Relaxed structures: F-43m AlSb(111)B on P3121 Se(10-10)

8 cells of AlSb(111)B on 6 of Se(10-10), with [10-1] along [1-210]; the film is strained by −0.1% and −1.1% in the plane and +0.4% along its normal. The learned potential PET-MAD placed the film on the substrate, for up to three pairs of terminations. DFT then relaxed up to 6 Å on each side of the interface, with the rest of the substrate held and the rest of the film rigid, and the same atoms of each slab alone.

The interface (56 Al, 56 Sb and 108 Se atoms), relaxed in r2SCAN+rVV10:
220
Lattice="8.6239 0 0 0 15.0937 0 0 0 61.44" pbc="T T F"
Se 2.602 4.926 6.777
Se 6.913 4.926 6.777
Se 2.602 9.957 6.777
Se 6.913 9.957 6.777
Se 2.602 14.988 6.777
Se 6.913 14.988 6.777
Se 1.185 1.598 7.556
Se 5.496 1.598 7.556
Se 1.185 6.629 7.556
Se 5.496 6.629 7.556
Se 1.185 11.66 7.556
Se 5.496 11.66 7.556
Se 2.619 3.26 8.472
Se 6.931 3.26 8.472
Se 2.619 8.291 8.472
Se 6.931 8.291 8.472
Se 2.619 13.322 8.472
Se 6.931 13.322 8.472
Se 0.456 5.018 10.656
Se 4.768 5.018 10.656
Se 0.456 10.05 10.656
Se 4.768 10.05 10.656
Se 0.456 15.081 10.656
Se 4.768 15.081 10.656
Se 3.33 1.677 11.501
Se 7.642 1.677 11.501
Se 3.33 6.708 11.501
Se 7.642 6.708 11.501
Se 3.33 11.739 11.501
Se 7.642 11.739 11.501
Se 0.491 3.354 12.352
Se 4.803 3.354 12.352
Se 0.491 8.385 12.352
Se 4.803 8.385 12.352
Se 0.491 13.417 12.352
Se 4.803 13.417 12.352
Se 2.647 0 14.385
Se 6.959 0 14.385
Se 2.647 5.031 14.385
Se 6.959 5.031 14.385
Se 2.647 10.062 14.385
Se 6.959 10.062 14.385
Se 1.174 1.677 15.235
Se 5.486 1.677 15.235
Se 1.174 6.708 15.235
Se 5.486 6.708 15.235
Se 1.174 11.739 15.235
Se 5.486 11.739 15.235
Se 2.647 3.354 16.086
Se 6.959 3.354 16.086
Se 2.647 8.385 16.086
Se 6.959 8.385 16.086
Se 2.647 13.417 16.086
Se 6.959 13.417 16.086
Se 0.491 0 18.119
Se 4.803 0 18.119
Se 0.491 5.031 18.119
Se 4.803 5.031 18.119
Se 0.491 10.062 18.119
Se 4.803 10.062 18.119
Se 3.33 1.677 18.97
Se 7.642 1.677 18.97
Se 3.33 6.708 18.97
Se 7.642 6.708 18.97
Se 3.33 11.739 18.97
Se 7.642 11.739 18.97
Se 0.491 3.354 19.82
Se 4.803 3.354 19.82
Se 0.491 8.385 19.82
Se 4.803 8.385 19.82
Se 0.491 13.417 19.82
Se 4.803 13.417 19.82
Se 2.647 0 21.853
Se 6.959 0 21.853
Se 2.647 5.031 21.853
Se 6.959 5.031 21.853
Se 2.647 10.062 21.853
Se 6.959 10.062 21.853
Se 5.462 1.682 22.641
Se 1.162 1.657 22.723
Se 1.172 6.714 22.683
Se 5.492 6.724 22.659
Se 1.184 11.733 22.733
Se 5.479 11.735 22.713
Se 2.619 3.35 23.564
Se 6.907 3.35 23.555
Se 2.624 8.395 23.557
Se 6.951 8.393 23.552
Se 2.66 13.417 23.553
Se 6.936 13.418 23.561
Se 4.826 0.076 25.428
Se 0.347 5.066 25.49
Se 4.625 5.109 25.452
Se 4.796 10.074 25.639
Se 0.531 15.039 25.703
Se 0.423 10.027 25.775
Se 7.435 6.665 26.316
Se 7.662 1.642 26.439
Se 3.394 1.71 26.426
Se 3.152 6.707 26.417
Se 3.328 11.785 26.458
Se 7.612 11.744 26.612
Se 0.45 3.403 27.214
Se 4.804 3.453 27.168
Se 4.715 13.542 27.223
Se 4.629 8.377 27.29
Se 0.228 8.284 27.383
Se 0.432 13.427 27.452
Sb 1.674 2.031 30.078
Sb 6.168 2.008 30.057
Sb 8.249 5.708 30.091
Sb 1.903 9.617 30.102
Sb 6.056 9.668 30.13
Sb 3.925 13.186 30.315
Al 3.926 2.557 31.312
Al 8.227 3.265 31.274
Al 1.197 7.401 31.332
Al 6.695 7.422 31.325
Al 8.302 10.191 31.358
Al 3.963 10.74 31.399
Al 2.345 14.959 31.378
Al 5.514 14.952 31.384
Sb 3.91 3.291 33.887
Sb 8.22 3.277 33.929
Sb 1.796 7.024 33.904
Sb 6.044 7.026 33.888
Sb 8.24 10.843 33.931
Sb 1.717 14.578 33.932
Sb 6.106 14.58 33.942
Sb 3.92 10.805 34.021
Al 3.909 0.765 34.815
Al 8.224 0.798 34.837
Al 1.745 4.522 34.82
Al 6.075 4.527 34.818
Al 3.921 8.306 34.84
Al 8.23 8.296 34.809
Al 1.771 12.083 34.84
Al 6.072 12.079 34.836
Sb 3.909 0.778 37.495
Sb 8.221 0.778 37.495
Sb 1.753 4.551 37.495
Sb 6.065 4.551 37.495
Sb 3.909 8.325 37.495
Sb 8.221 8.325 37.495
Sb 1.753 12.098 37.495
Sb 6.065 12.098 37.495
Al 1.754 2.044 38.397
Al 6.065 2.044 38.397
Al 3.909 5.817 38.397
Al 8.221 5.817 38.397
Al 1.754 9.591 38.397
Al 6.065 9.591 38.397
Al 3.909 13.364 38.397
Al 8.221 13.364 38.397
Sb 1.753 2.036 41.067
Sb 6.065 2.036 41.067
Sb 3.909 5.809 41.067
Sb 8.221 5.809 41.067
Sb 1.753 9.583 41.067
Sb 6.065 9.583 41.067
Sb 3.909 13.356 41.067
Sb 8.221 13.356 41.067
Al 3.909 3.302 41.97
Al 8.221 3.302 41.97
Al 1.754 7.075 41.97
Al 6.065 7.075 41.97
Al 3.909 10.848 41.97
Al 8.221 10.848 41.97
Al 1.754 14.622 41.97
Al 6.065 14.622 41.97
Sb 3.909 3.294 44.64
Sb 8.221 3.294 44.64
Sb 1.753 7.067 44.64
Sb 6.065 7.067 44.64
Sb 3.909 10.841 44.64
Sb 8.221 10.841 44.64
Sb 1.753 14.614 44.64
Sb 6.065 14.614 44.64
Al 3.909 0.786 45.542
Al 8.221 0.786 45.542
Al 1.754 4.559 45.542
Al 6.065 4.559 45.542
Al 3.909 8.333 45.542
Al 8.221 8.333 45.542
Al 1.754 12.106 45.542
Al 6.065 12.106 45.542
Sb 3.909 0.778 48.212
Sb 8.221 0.778 48.212
Sb 1.753 4.551 48.212
Sb 6.065 4.551 48.212
Sb 3.909 8.325 48.212
Sb 8.221 8.325 48.212
Sb 1.753 12.098 48.212
Sb 6.065 12.098 48.212
Al 6.066 2.047 48.642
Al 1.754 9.594 48.642
Al 1.753 2.074 49.228
Al 3.88 5.801 49.231
Al 8.248 5.802 49.229
Al 6.065 9.621 49.228
Al 3.936 13.349 49.229
Al 8.192 13.348 49.231
Sb 6.058 2.057 51.16
Sb 1.746 9.604 51.16
Sb 1.747 2.158 52.018
Sb 3.818 5.774 52.023
Sb 8.31 5.776 52.017
Sb 6.059 9.704 52.018
Sb 3.999 13.323 52.017
Sb 8.13 13.32 52.023
Al 6.064 7.092 52.165
Al 1.752 14.639 52.165
Al 1.752 7.511 52.75
Al 6.064 15.057 52.75
Al 4.265 3.101 52.767
Al 7.854 3.102 52.762
Al 3.542 10.649 52.762
Al 8.577 10.647 52.767
Sb 6.064 2.045 54.691
Sb 1.752 9.591 54.691

The strained slab of F-43m AlSb(111)B alone (56 Al and 56 Sb atoms), relaxed in r2SCAN+rVV10:
112
Lattice="8.6239 0 0 0 15.0937 0 0 0 38.4" pbc="T T F"
Sb 1.636 2.068 6.927
Sb 6.123 2.069 6.926
Sb 8.192 5.711 6.934
Sb 1.811 9.616 6.926
Sb 5.948 9.616 6.927
Sb 3.879 13.258 6.934
Al 3.88 2.636 8.147
Al 8.192 3.295 8.145
Al 1.168 7.391 8.149
Al 6.593 7.392 8.149
Al 8.192 10.184 8.147
Al 3.88 10.842 8.145
Al 5.479 14.938 8.149
Al 2.281 14.938 8.15
Sb 3.88 3.332 10.725
Sb 1.759 7.051 10.729
Sb 6.003 7.051 10.73
Sb 8.192 10.878 10.725
Sb 1.691 14.598 10.73
Sb 6.071 14.597 10.729
Sb 8.192 3.296 10.785
Sb 3.88 10.843 10.784
Al 3.882 0.789 11.621
Al 8.193 0.808 11.648
Al 1.711 4.555 11.648
Al 6.05 4.555 11.647
Al 8.193 8.336 11.621
Al 3.881 8.355 11.648
Al 1.738 12.101 11.647
Al 6.023 12.101 11.648
Sb 3.879 0.793 14.312
Sb 8.191 0.793 14.312
Sb 1.723 4.567 14.312
Sb 6.035 4.567 14.312
Sb 3.879 8.34 14.312
Sb 8.191 8.34 14.312
Sb 1.723 12.114 14.312
Sb 6.035 12.114 14.312
Al 1.724 2.059 15.215
Al 6.036 2.059 15.215
Al 3.88 5.833 15.215
Al 8.192 5.833 15.215
Al 1.724 9.606 15.215
Al 6.036 9.606 15.215
Al 3.88 13.38 15.215
Al 8.192 13.38 15.215
Sb 1.723 2.051 17.885
Sb 6.035 2.051 17.885
Sb 3.879 5.825 17.885
Sb 8.191 5.825 17.885
Sb 1.723 9.598 17.885
Sb 6.035 9.598 17.885
Sb 3.879 13.372 17.885
Sb 8.191 13.372 17.885
Al 3.88 3.317 18.788
Al 8.192 3.317 18.788
Al 1.724 7.09 18.788
Al 6.036 7.09 18.788
Al 3.88 10.864 18.788
Al 8.192 10.864 18.788
Al 1.724 14.637 18.788
Al 6.036 14.637 18.788
Sb 3.879 3.309 21.457
Sb 8.191 3.309 21.457
Sb 1.723 7.082 21.457
Sb 6.035 7.082 21.457
Sb 3.879 10.856 21.457
Sb 8.191 10.856 21.457
Sb 1.723 14.629 21.457
Sb 6.035 14.629 21.457
Al 3.88 0.801 22.36
Al 8.192 0.801 22.36
Al 1.724 4.575 22.36
Al 6.036 4.575 22.36
Al 3.88 8.348 22.36
Al 8.192 8.348 22.36
Al 1.724 12.122 22.36
Al 6.036 12.122 22.36
Sb 3.879 0.793 25.03
Sb 8.191 0.793 25.03
Sb 1.723 4.567 25.03
Sb 6.035 4.567 25.03
Sb 3.879 8.34 25.03
Sb 8.191 8.34 25.03
Sb 1.723 12.114 25.03
Sb 6.035 12.114 25.03
Al 6.036 2.062 25.459
Al 1.724 9.609 25.459
Al 1.724 2.09 26.046
Al 3.851 5.817 26.049
Al 8.219 5.818 26.046
Al 6.035 9.636 26.046
Al 3.907 13.364 26.046
Al 8.163 13.363 26.049
Sb 6.028 2.072 27.978
Sb 1.716 9.619 27.978
Sb 1.718 2.173 28.836
Sb 3.788 5.789 28.84
Sb 8.281 5.791 28.834
Sb 6.03 9.72 28.836
Sb 3.969 13.338 28.834
Sb 8.101 13.336 28.84
Al 6.034 7.108 28.983
Al 1.722 14.655 28.983
Al 4.236 3.116 29.585
Al 7.824 3.118 29.579
Al 1.723 7.526 29.567
Al 3.513 10.664 29.579
Al 8.548 10.663 29.585
Al 6.035 15.073 29.567
Sb 6.034 2.06 31.508
Sb 1.722 9.607 31.508
